Relaxed structures from a DFT study of a Ge dangling bond (backed by two O and one Ge) near the interface of GeO2 on Ge(001) (model 2)

They can include metastable forms and reference structures, such as a clean host or a free molecule. Learned potentials proposed many of the starting structures, and made any amorphous part.

A reaction's end (Ge124H5O64, charge +1), relaxed in r2SCAN:
193
Lattice="11.3532 0 0 0 11.3532 0 -0.3471 0.6245 28.2975" pbc="T T T"
O 11.102 2.524 0.05
Ge 4.56 4.336 0.095
O 6.187 8.181 0.091
Ge 7.627 1.673 0.174
O 0.645 8.383 0.157
O 3.958 9.777 0.309
O 9.853 10.171 0.864
O 9.531 4.511 1.01
Ge 5.192 8.964 1.319
Ge 2.893 5.693 1.437
Ge 5.848 2.836 1.536
Ge 11.058 9.018 1.529
Ge 8.386 5.722 1.634
Ge 8.698 11.343 1.615
Ge 2.231 0.758 1.743
Ge 0.363 2.445 1.726
Ge 1.355 4.404 2.846
Ge 4.115 7.286 2.838
Ge 9.798 7.317 2.841
Ge 6.896 10.15 2.797
Ge 4.179 1.646 2.944
Ge 1.28 10.226 2.992
Ge 9.911 1.507 3.103
Ge 6.958 4.388 3.065
Ge 11.245 5.859 4.232
Ge 5.565 0.179 4.33
Ge 2.708 8.697 4.292
Ge 8.309 8.686 4.256
Ge 8.447 2.995 4.403
Ge 2.791 3.102 4.368
Ge 5.536 5.911 4.351
Ge 11.252 0.132 4.554
Ge 9.877 4.45 5.749
Ge 1.281 7.274 5.717
Ge 4.152 10.096 5.741
Ge 1.377 1.633 5.795
Ge 6.977 1.592 5.779
Ge 4.14 4.505 5.812
Ge 6.99 7.285 5.767
Ge 9.732 10.057 5.787
Ge 2.76 0.183 7.179
Ge 8.379 0.168 7.204
Ge -0.067 3.038 7.192
Ge 5.57 3.046 7.179
Ge 2.697 5.895 7.199
Ge 8.428 5.855 7.155
Ge 5.566 8.698 7.183
Ge 11.194 8.657 7.166
Ge 1.286 10.12 8.55
Ge 4.156 1.615 8.602
Ge 9.836 1.601 8.588
Ge 1.312 4.452 8.639
Ge 7 4.455 8.59
Ge 9.821 7.243 8.623
Ge 4.146 7.288 8.61
Ge 6.97 10.121 8.627
Ge 2.74 3.024 10.043
Ge 8.419 3.036 9.992
Ge 5.57 5.853 10.028
Ge 2.706 8.722 9.973
Ge 8.388 8.67 10.014
Ge -0.096 11.535 10.017
Ge 5.567 11.57 10.021
Ge -0.116 5.845 10.057
Ge 6.982 1.661 11.42
Ge 1.333 7.294 11.411
Ge 4.122 10.141 11.383
Ge 9.829 10.079 11.408
Ge 1.318 1.604 11.47
Ge 4.162 4.435 11.481
Ge 9.807 4.421 11.465
Ge 6.966 7.281 11.47
Ge 8.366 11.516 12.739
Ge -0.095 8.661 12.839
Ge 5.487 8.721 12.818
Ge -0.111 3.024 12.89
Ge 5.594 3.046 12.934
Ge 8.392 5.85 12.886
Ge 2.75 5.907 12.852
Ge 2.778 11.537 12.862
Ge 9.763 1.513 14.176
Ge 1.374 10.054 14.221
Ge 6.922 10.164 14.166
Ge 4.209 1.555 14.337
Ge 1.322 4.518 14.261
Ge 9.894 7.211 14.288
Ge 4.116 7.335 14.339
Ge 6.977 4.5 14.404
Ge 8.246 8.591 15.432
Ge -0.066 11.489 15.505
Ge 8.408 2.95 15.607
Ge 2.781 3.094 15.563
Ge -0.097 5.833 15.826
Ge 5.84 6.305 15.777
Ge 2.667 8.676 15.811
Ge 5.603 11.432 15.814
O 7.08 7.496 16.188
H 3.606 3.936 16.547
Ge 1.187 1.76 16.765
O 8.764 9.447 16.897
Ge 10.1 3.989 16.984
Ge 7.074 1.599 17.097
Ge 1.07 7.438 17.31
Ge 4.025 10.109 17.256
Ge 10.38 10.057 17.251
O -0.002 2.848 17.538
O 5.239 6.209 17.466
O -0.033 8.709 17.895
O 6.011 2.659 18.107
Ge 2.581 0.542 18.339
O 9.222 4.201 18.513
O 4.639 8.974 18.526
O 10.008 11.117 18.623
Ge 8.508 0.612 18.846
O 1.72 6.649 18.772
Ge 5.321 7.375 18.781
O 3.36 2.002 19.059
O 7.206 10.572 19.151
H 6.399 11.115 19.411
Ge 4.999 2.355 19.493
O 1.586 11.023 19.502
O 6.863 7.79 19.574
O 4.465 6.426 19.992
Ge 9.938 4.187 20.105
O 5.535 0.809 20.223
H 8.586 1.306 20.203
O 10.838 5.685 20.272
Ge 1.231 5.891 20.282
O 10.965 2.799 20.418
Ge 7.293 9.237 20.416
O 1.964 4.291 20.528
O 5.188 3.6 20.673
O 8.912 9.198 20.96
Ge 5.095 5.277 21.15
O 8.582 3.904 21.157
Ge 1.142 11.287 21.166
Ge 1.049 3.046 21.393
O 10.787 11.132 21.436
O 1.812 1.498 21.604
O 6.642 5.827 21.73
O 1.638 6.862 21.677
O 6.307 9.97 21.668
Ge 5.679 11.593 21.9
O 1.854 9.952 22.009
Ge 9.791 9.993 22.288
Ge 7.942 4.897 22.43
O 4.023 8.286 22.385
O 3.979 5.367 22.483
O 6.496 1.529 22.696
Ge 3.054 6.829 22.701
O 4.208 11.295 22.75
O 9.258 5.921 22.918
Ge 3.321 9.803 22.908
O 0.558 3.631 22.959
O 10.41 8.604 23.125
O 8.753 10.971 23.3
O 7.385 3.964 23.782
Ge 9.367 7.388 23.849
O 7.72 7.999 23.982
Ge 6.708 2.422 24.194
O 0.555 11.033 24.204
O 2.69 6.884 24.412
H 1.225 10.348 24.381
Ge 0.916 3.294 24.637
O 2.902 9.68 24.613
O 2.56 2.707 24.752
Ge 8.454 11.255 25.008
O 5.319 2.814 25.149
O 7.862 1.544 25.157
O 10.246 7.112 25.311
O 5.115 8.17 25.328
O -0.14 2.124 25.395
O 0.684 4.833 25.385
Ge 3.364 8.164 25.412
Ge 6.824 8.518 25.408
O 7.126 10.244 25.558
Ge 0.102 11.771 25.72
Ge 3.794 2.748 25.98
O 9.836 11.151 26.073
Ge 10.762 5.7 26.185
O 9.353 4.707 26.509
O 7.528 7.57 26.691
O 2.555 8.095 26.933
O 3.834 1.298 26.967
O 3.478 4.142 26.993
O 1.269 11.347 26.952
H 6.606 1.801 27.207
O 5.323 6.109 27.625
O 0.145 6.347 27.619
Ge 9.151 3.872 28.048
Ge 2.661 11.784 27.972
Ge 6.596 7.227 28.142
Ge 1.297 7.591 28.092

A reaction's end (Ge124H5O64, charge +1), relaxed in r2SCAN:
193
Lattice="11.3532 0 0 0 11.3532 0 -0.3471 0.6245 28.2975" pbc="T T T"
O 11.115 2.533 0.057
Ge 4.582 4.343 0.092
O 6.191 8.187 0.088
Ge 7.642 1.682 0.176
O 0.688 8.43 0.173
O 3.958 9.775 0.335
O 9.872 10.188 0.868
O 9.545 4.519 1.017
Ge 5.208 8.968 1.327
Ge 2.913 5.72 1.409
Ge 5.861 2.842 1.539
Ge 11.074 9.033 1.538
Ge 8.398 5.733 1.634
Ge 8.714 11.356 1.621
Ge 2.233 0.758 1.741
Ge 0.375 2.456 1.732
Ge 1.373 4.426 2.829
Ge 4.128 7.292 2.842
Ge 9.811 7.326 2.842
Ge 6.911 10.159 2.801
Ge 4.187 1.648 2.938
Ge 1.288 10.236 3.009
Ge 9.924 1.518 3.113
Ge 6.97 4.396 3.067
Ge 11.259 5.866 4.231
Ge 5.573 0.185 4.332
Ge 2.72 8.703 4.299
Ge 8.321 8.693 4.26
Ge 8.456 3.004 4.411
Ge 2.803 3.114 4.359
Ge 5.546 5.916 4.356
Ge 11.261 0.144 4.569
Ge 1.29 7.278 5.723
Ge 4.163 10.103 5.747
Ge 1.391 1.649 5.799
Ge 6.984 1.597 5.784
Ge 4.15 4.508 5.815
Ge 9.89 4.458 5.753
Ge 7.001 7.291 5.772
Ge 9.74 10.062 5.795
Ge 2.771 0.193 7.185
Ge 8.383 0.171 7.212
Ge -0.056 3.047 7.201
Ge 5.577 3.05 7.186
Ge 2.704 5.897 7.204
Ge 8.438 5.86 7.162
Ge 5.575 8.703 7.191
Ge 11.202 8.661 7.173
Ge 4.166 1.621 8.616
Ge 9.844 1.604 8.592
Ge 7.008 4.458 8.597
Ge 9.829 7.246 8.633
Ge 4.153 7.29 8.616
Ge 1.292 10.127 8.553
Ge 6.977 10.124 8.64
Ge 1.322 4.458 8.653
Ge 5.577 0.222 10.037
Ge 8.427 3.035 9.998
Ge 5.574 5.853 10.036
Ge 2.712 8.729 9.974
Ge 8.393 8.667 10.027
Ge -0.093 11.537 10.024
Ge 2.747 3.027 10.059
Ge -0.107 5.851 10.072
Ge 6.997 1.663 11.44
Ge 1.343 7.306 11.424
Ge 4.121 10.145 11.39
Ge 9.834 10.08 11.418
Ge 1.318 1.606 11.481
Ge 4.173 4.436 11.499
Ge 9.813 4.417 11.473
Ge 6.967 7.276 11.483
Ge 5.482 8.722 12.823
Ge 8.375 11.508 12.761
Ge -0.11 3.023 12.908
Ge 8.389 5.831 12.894
Ge 2.761 5.918 12.863
Ge -0.092 8.668 12.855
Ge 2.776 11.538 12.874
Ge 5.607 3.043 12.957
Ge 9.768 1.506 14.205
Ge 1.379 10.055 14.248
Ge 6.909 10.163 14.176
Ge 4.212 1.545 14.35
Ge 1.326 4.531 14.265
Ge 9.889 7.2 14.281
Ge 6.993 4.487 14.44
Ge 4.128 7.339 14.359
Ge 8.246 8.586 15.415
Ge 0.001 11.555 15.543
Ge 2.82 3.134 15.556
Ge 8.415 2.917 15.656
Ge -0.109 5.832 15.831
Ge 5.861 6.311 15.796
Ge 2.675 8.682 15.838
Ge 5.593 11.421 15.841
O 7.104 7.5 16.228
H 3.663 3.986 16.514
Ge 1.264 1.819 16.81
O 8.832 9.516 16.809
Ge 10.122 3.97 17
Ge 7.004 1.616 17.141
Ge 10.437 10.06 17.233
Ge 1.066 7.43 17.316
Ge 4.042 10.085 17.312
O 5.211 6.178 17.456
O 0.055 2.883 17.593
O -0.032 8.712 17.934
O 5.883 2.725 18.026
Ge 2.623 0.553 18.384
O 9.2 4.184 18.495
O 4.534 8.887 18.564
O 9.894 11.115 18.669
O 1.683 6.614 18.771
Ge 5.253 7.303 18.808
Ge 8.117 0.441 18.977
O 7.23 10.282 18.955
O 3.376 1.925 19.258
Ge 5.033 2.379 19.518
O 1.478 11.104 19.472
O 6.764 7.653 19.648
H 10.328 10.97 19.559
O 4.371 6.332 19.984
Ge 9.852 4.193 20.11
O 5.799 0.927 20.162
H 8.464 1.021 20.344
O 10.776 5.677 20.259
Ge 1.171 5.861 20.276
Ge 7.235 9.191 20.314
O 10.834 2.792 20.52
O 1.871 4.245 20.513
O 5.208 3.609 20.716
O 8.844 9.058 20.949
O 8.428 3.969 21.078
Ge 5.033 5.269 21.203
O 10.743 10.927 21.197
Ge 1.12 11.259 21.175
Ge 0.955 3.044 21.437
O 6.353 9.957 21.639
O 1.662 1.475 21.704
O 1.56 6.845 21.664
Ge 5.724 11.579 21.772
O 6.528 5.848 21.883
O 1.804 9.898 21.984
Ge 9.727 9.892 22.218
O 3.995 8.245 22.293
Ge 7.874 4.893 22.442
O 4.119 11.299 22.376
O 3.863 5.339 22.495
Ge 2.982 6.83 22.678
O 6.465 1.408 22.781
Ge 3.347 9.796 22.777
O 9.239 5.868 22.906
O 0.57 3.686 23.009
O 10.412 8.564 23.096
O 8.842 10.991 23.246
O 7.411 3.897 23.781
Ge 9.382 7.339 23.825
O 7.742 7.963 23.967
O 0.604 11.061 24.142
Ge 6.719 2.367 24.212
H 1.32 10.421 24.299
O 2.63 6.976 24.383
O 3.037 9.764 24.515
Ge 0.941 3.288 24.671
O 2.579 2.68 24.774
Ge 8.492 11.227 24.958
O 7.908 1.512 25.159
O 5.352 2.791 25.188
O 10.29 7.08 25.269
O 5.131 8.131 25.312
O -0.129 2.109 25.396
Ge 3.381 8.234 25.356
Ge 6.84 8.499 25.378
O 0.744 4.805 25.474
O 7.149 10.226 25.488
Ge 0.134 11.751 25.68
Ge 3.817 2.736 26
O 9.881 11.091 26.015
Ge 10.797 5.704 26.199
O 9.379 4.725 26.521
O 7.545 7.585 26.685
O 2.54 8.207 26.866
O 1.315 11.324 26.897
O 3.856 1.3 27.006
O 3.502 4.144 26.994
H 6.629 1.805 27.207
O 5.351 6.109 27.622
O 0.155 6.414 27.616
Ge 2.662 11.772 27.972
Ge 9.166 3.882 28.054
Ge 6.613 7.239 28.136
Ge 1.335 7.647 28.058

A reaction's end (Ge124H5O64, charge +1), relaxed in r2SCAN:
193
Lattice="11.3532 0 0 0 11.3532 0 -0.3471 0.6245 28.2975" pbc="T T T"
O 11.096 2.525 0.05
Ge 4.549 4.336 0.099
O 6.215 8.194 0.116
Ge 7.622 1.675 0.168
O 0.639 8.378 0.165
O 3.956 9.774 0.319
O 9.846 10.176 0.866
O 9.521 4.501 1.019
Ge 5.191 8.965 1.324
Ge 2.881 5.686 1.446
Ge 5.848 2.841 1.536
Ge 11.05 9.021 1.529
Ge 8.378 5.722 1.626
Ge 8.69 11.348 1.613
Ge 2.228 0.758 1.726
Ge 0.358 2.444 1.723
Ge 4.108 7.286 2.837
Ge 9.787 7.32 2.837
Ge 6.889 10.157 2.8
Ge 4.171 1.651 2.934
Ge 1.344 4.402 2.852
Ge 1.277 10.232 2.987
Ge 9.905 1.511 3.102
Ge 6.954 4.394 3.066
Ge 11.237 5.864 4.229
Ge 5.556 0.19 4.326
Ge 2.704 8.703 4.287
Ge 8.302 8.693 4.254
Ge 8.444 3.002 4.403
Ge 2.785 3.103 4.367
Ge 5.532 5.917 4.351
Ge 11.251 0.138 4.551
Ge 9.872 4.459 5.749
Ge 1.274 7.281 5.711
Ge 4.146 10.106 5.737
Ge 1.373 1.64 5.795
Ge 6.967 1.602 5.774
Ge 4.134 4.511 5.808
Ge 6.985 7.294 5.767
Ge 9.727 10.065 5.783
Ge 2.757 0.193 7.178
Ge 8.372 0.181 7.195
Ge -0.069 3.051 7.19
Ge 5.565 3.058 7.178
Ge 2.692 5.904 7.192
Ge 8.424 5.866 7.155
Ge 5.561 8.711 7.181
Ge 11.188 8.664 7.162
Ge 1.276 10.132 8.54
Ge 4.153 1.627 8.603
Ge 9.821 1.621 8.579
Ge 1.311 4.464 8.638
Ge 6.993 4.471 8.587
Ge 4.139 7.299 8.604
Ge 9.82 7.251 8.626
Ge 6.97 10.134 8.622
Ge 5.576 0.236 10.018
Ge 2.737 3.038 10.044
Ge 8.417 3.065 9.993
Ge 5.563 5.868 10.025
Ge 2.698 8.737 9.96
Ge 8.382 8.679 10.013
Ge -0.118 11.547 9.996
Ge -0.111 5.857 10.063
Ge 1.287 1.616 11.441
Ge 6.986 1.692 11.423
Ge 1.336 7.313 11.414
Ge 9.82 10.094 11.404
Ge 4.124 10.151 11.358
Ge 9.804 4.446 11.481
Ge 4.162 4.453 11.483
Ge 6.961 7.292 11.471
Ge 8.367 11.539 12.737
Ge -0.099 8.684 12.837
Ge 5.472 8.726 12.809
Ge 2.754 11.547 12.801
Ge -0.121 3.027 12.895
Ge 5.605 3.08 12.944
Ge 2.76 5.933 12.855
Ge 8.393 5.884 12.91
Ge 6.866 10.224 14.139
Ge 9.754 1.514 14.205
Ge 1.304 4.55 14.239
Ge 1.409 10.049 14.195
Ge 4.139 1.588 14.262
Ge 9.895 7.265 14.323
Ge 7.001 4.529 14.44
Ge 4.139 7.341 14.365
Ge 8.217 8.687 15.415
Ge 2.798 3.161 15.524
Ge 0.041 11.546 15.478
Ge 8.403 2.943 15.653
Ge 5.444 11.444 15.745
Ge -0.118 5.821 15.83
Ge 5.893 6.356 15.824
Ge 2.669 8.673 15.819
O 7.099 7.604 16.251
H 3.687 3.996 16.456
Ge 1.26 1.82 16.76
O 8.844 9.708 16.83
Ge 6.946 1.556 16.995
Ge 10.111 3.971 17.02
Ge 1.109 7.367 17.313
Ge 4.003 10.072 17.314
Ge 10.65 10.104 17.305
O 0.053 2.874 17.544
O 5.305 6.176 17.493
O -0.07 8.594 17.9
Ge 8.25 11.132 18.032
Ge 2.616 0.57 18.334
O 6.219 2.492 18.317
O 9.259 4.25 18.533
O 4.519 8.856 18.528
O 9.927 11.088 18.598
O 1.75 6.615 18.785
Ge 5.303 7.316 18.845
O 3.435 2.063 18.901
O 7.076 10.372 19.039
O 1.474 11.129 19.425
Ge 5.028 2.253 19.585
O 6.801 7.724 19.677
O 4.427 6.322 20.002
Ge 9.956 4.181 20.134
O 10.874 5.672 20.302
Ge 1.266 5.866 20.31
O 5.225 0.711 20.371
H 8.867 1.119 20.387
H 8.179 1.41 20.397
O 10.981 2.792 20.437
Ge 7.251 9.259 20.386
O 1.996 4.264 20.531
O 5.229 3.549 20.706
O 8.887 9.176 20.936
Ge 1.17 11.28 21.147
O 8.585 3.924 21.161
Ge 5.093 5.213 21.183
Ge 1.072 3.03 21.4
O 10.83 11.077 21.432
O 1.857 1.487 21.582
O 1.667 6.832 21.708
O 6.344 9.942 21.718
O 6.615 5.798 21.792
O 2.021 9.96 21.864
Ge 5.673 11.539 21.967
Ge 9.763 9.971 22.246
O 4.05 8.214 22.446
Ge 7.945 4.888 22.454
O 3.968 5.285 22.51
O 6.506 1.515 22.702
Ge 3.076 6.762 22.748
O 9.264 5.913 22.935
Ge 3.359 9.749 22.941
O 0.586 3.617 22.966
O 4.335 11.181 23.017
O 10.397 8.606 23.12
O 8.774 10.976 23.283
O 7.435 3.933 23.808
Ge 9.363 7.39 23.848
O 7.708 7.979 23.983
Ge 6.732 2.395 24.198
O 0.619 11.057 24.161
H 1.238 10.325 24.355
O 2.741 6.772 24.467
Ge 0.937 3.291 24.645
O 2.776 9.557 24.593
O 2.583 2.713 24.755
Ge 8.482 11.237 24.992
O 7.881 1.519 25.174
O 5.355 2.812 25.172
O 10.247 7.116 25.311
O -0.112 2.116 25.403
O 0.68 4.827 25.393
Ge 3.347 8.108 25.433
O 5.094 8.238 25.36
Ge 6.818 8.517 25.402
O 7.165 10.229 25.57
Ge 0.136 11.757 25.685
Ge 3.82 2.743 25.979
O 9.881 11.118 26.04
Ge 10.753 5.7 26.179
O 9.343 4.71 26.51
O 7.51 7.552 26.683
O 1.29 11.323 26.932
O 3.849 1.295 26.973
O 3.484 4.129 27.001
O 2.561 8.058 26.968
H 6.598 1.796 27.206
O 5.289 6.134 27.635
O 0.125 6.338 27.626
Ge 9.146 3.873 28.045
Ge 2.666 11.776 27.958
Ge 6.587 7.228 28.138
Ge 1.279 7.576 28.104

A reaction's end (Ge124H5O64, charge +1), relaxed in r2SCAN:
193
Lattice="11.3532 0 0 0 11.3532 0 -0.3471 0.6245 28.2975" pbc="T T T"
O 11.109 2.543 0.051
Ge 4.564 4.34 0.104
O 6.18 8.179 0.083
Ge 7.632 1.688 0.183
O 0.651 8.399 0.161
O 3.961 9.778 0.32
O 9.86 10.185 0.863
O 9.54 4.531 1.009
Ge 5.202 8.966 1.325
Ge 2.9 5.709 1.433
Ge 5.853 2.845 1.548
Ge 11.063 9.031 1.534
Ge 8.39 5.733 1.643
Ge 8.705 11.354 1.62
Ge 0.368 2.458 1.729
Ge 2.236 0.77 1.752
Ge 1.361 4.418 2.845
Ge 4.123 7.293 2.844
Ge 9.804 7.328 2.845
Ge 6.904 10.157 2.8
Ge 4.185 1.653 2.953
Ge 1.286 10.234 2.999
Ge 9.918 1.517 3.108
Ge 6.965 4.396 3.074
Ge 11.25 5.868 4.236
Ge 5.571 0.183 4.335
Ge 2.714 8.704 4.297
Ge 8.315 8.694 4.262
Ge 8.453 3.001 4.411
Ge 2.795 3.113 4.371
Ge 5.542 5.918 4.359
Ge 11.258 0.141 4.561
Ge 1.286 7.28 5.722
Ge 4.158 10.102 5.747
Ge 1.383 1.643 5.801
Ge 6.982 1.596 5.784
Ge 4.146 4.511 5.818
Ge 9.884 4.457 5.755
Ge 6.996 7.292 5.773
Ge 9.738 10.063 5.791
Ge 2.766 0.19 7.184
Ge 8.383 0.171 7.208
Ge -0.061 3.046 7.199
Ge 5.574 3.05 7.184
Ge 2.701 5.901 7.203
Ge 8.433 5.86 7.162
Ge 5.572 8.703 7.19
Ge 11.2 8.663 7.171
Ge 4.162 1.62 8.611
Ge 9.84 1.604 8.589
Ge 1.319 4.459 8.647
Ge 7.004 4.458 8.595
Ge 9.827 7.248 8.628
Ge 4.151 7.291 8.614
Ge 1.291 10.126 8.554
Ge 6.976 10.124 8.634
Ge 5.575 0.221 10.028
Ge 8.422 3.034 9.994
Ge 5.572 5.854 10.033
Ge 2.713 8.727 9.974
Ge 8.392 8.67 10.022
Ge -0.094 11.54 10.02
Ge 2.745 3.029 10.052
Ge -0.109 5.851 10.065
Ge 6.988 1.663 11.432
Ge 1.343 7.302 11.418
Ge 4.128 10.142 11.386
Ge 9.834 10.082 11.412
Ge 1.318 1.609 11.473
Ge 4.17 4.437 11.494
Ge 9.812 4.417 11.462
Ge 6.967 7.279 11.475
Ge 8.372 11.513 12.748
Ge -0.085 8.671 12.844
Ge 5.491 8.722 12.824
Ge -0.111 3.027 12.898
Ge 8.39 5.833 12.88
Ge 2.757 5.914 12.863
Ge 2.782 11.541 12.857
Ge 5.6 3.044 12.951
Ge 9.771 1.509 14.186
Ge 1.384 10.069 14.228
Ge 6.922 10.164 14.173
Ge 4.202 1.548 14.343
Ge 1.325 4.523 14.269
Ge 9.892 7.202 14.26
Ge 6.994 4.49 14.423
Ge 4.126 7.336 14.354
Ge 8.26 8.58 15.41
Ge -0.041 11.514 15.519
Ge 8.394 2.906 15.634
Ge 2.79 3.105 15.572
Ge -0.106 5.848 15.823
Ge 5.856 6.301 15.79
Ge 2.685 8.698 15.819
Ge 5.606 11.44 15.816
O 7.104 7.488 16.191
H 3.632 3.955 16.534
Ge 1.204 1.782 16.796
O 8.837 9.421 16.845
Ge 10.115 3.971 16.962
Ge 7.033 1.589 17.139
Ge 1.058 7.472 17.296
Ge 4.061 10.103 17.281
Ge 10.4 10.1 17.266
O 5.255 6.187 17.474
O 0.039 2.9 17.599
O 0.004 8.757 17.931
O 5.927 2.706 18.04
Ge 2.608 0.539 18.351
O 9.194 4.196 18.497
O 4.565 8.912 18.538
O 9.976 11.229 18.556
O 1.673 6.611 18.756
Ge 5.311 7.347 18.799
Ge 8.315 0.424 18.851
O 7.267 10.357 18.948
O 3.344 1.984 19.132
Ge 5.008 2.354 19.483
O 1.575 11.018 19.498
O 6.811 7.717 19.655
O 4.416 6.383 19.983
Ge 9.814 4.269 20.094
O 5.636 0.874 20.178
H 8.446 1.156 20.198
O 10.825 5.642 20.329
Ge 1.22 5.886 20.269
Ge 7.286 9.273 20.298
O 10.893 2.771 20.509
O 1.871 4.228 20.469
O 5.18 3.604 20.671
H 10.375 1.996 20.808
O 8.899 9.168 20.946
O 8.552 3.888 21.198
Ge 5.068 5.266 21.153
Ge 1.145 11.22 21.163
O 10.775 11.184 21.443
Ge 1.133 3.026 21.485
O 1.793 1.452 21.622
O 6.373 9.983 21.638
O 1.606 6.811 21.687
O 6.596 5.806 21.795
Ge 5.714 11.59 21.797
O 1.824 9.893 22.026
Ge 9.739 9.996 22.244
O 4.021 8.255 22.335
Ge 7.903 4.899 22.489
O 3.917 5.332 22.467
O 4.18 11.288 22.566
O 6.474 1.491 22.724
Ge 3.041 6.821 22.698
Ge 3.354 9.793 22.848
O 9.245 5.921 22.909
O 0.533 3.594 22.993
O 10.4 8.637 23.114
O 8.771 11.011 23.288
O 7.424 3.918 23.824
Ge 9.373 7.404 23.828
O 7.719 7.982 23.978
Ge 6.696 2.381 24.205
O 0.629 11.099 24.208
O 2.674 6.917 24.401
H 1.32 10.434 24.379
O 2.985 9.713 24.57
Ge 0.907 3.292 24.698
O 2.553 2.72 24.764
Ge 8.457 11.24 25
O 5.311 2.823 25.146
O 7.853 1.521 25.183
O 10.256 7.126 25.286
O 5.126 8.129 25.323
O -0.155 2.128 25.442
O 0.675 4.857 25.372
Ge 3.377 8.191 25.394
Ge 6.831 8.501 25.406
O 7.134 10.225 25.55
Ge 0.111 11.765 25.735
Ge 3.797 2.745 25.994
O 9.853 11.116 26.05
Ge 10.757 5.729 26.188
O 9.358 4.726 26.512
O 7.535 7.563 26.696
O 2.539 8.15 26.9
O 3.831 1.286 26.962
O 3.475 4.136 27.006
O 1.266 11.346 26.975
H 6.608 1.822 27.215
O 5.331 6.103 27.625
O 0.157 6.374 27.609
Ge 2.664 11.785 27.989
Ge 9.156 3.889 28.053
Ge 6.598 7.227 28.147
Ge 1.313 7.618 28.083
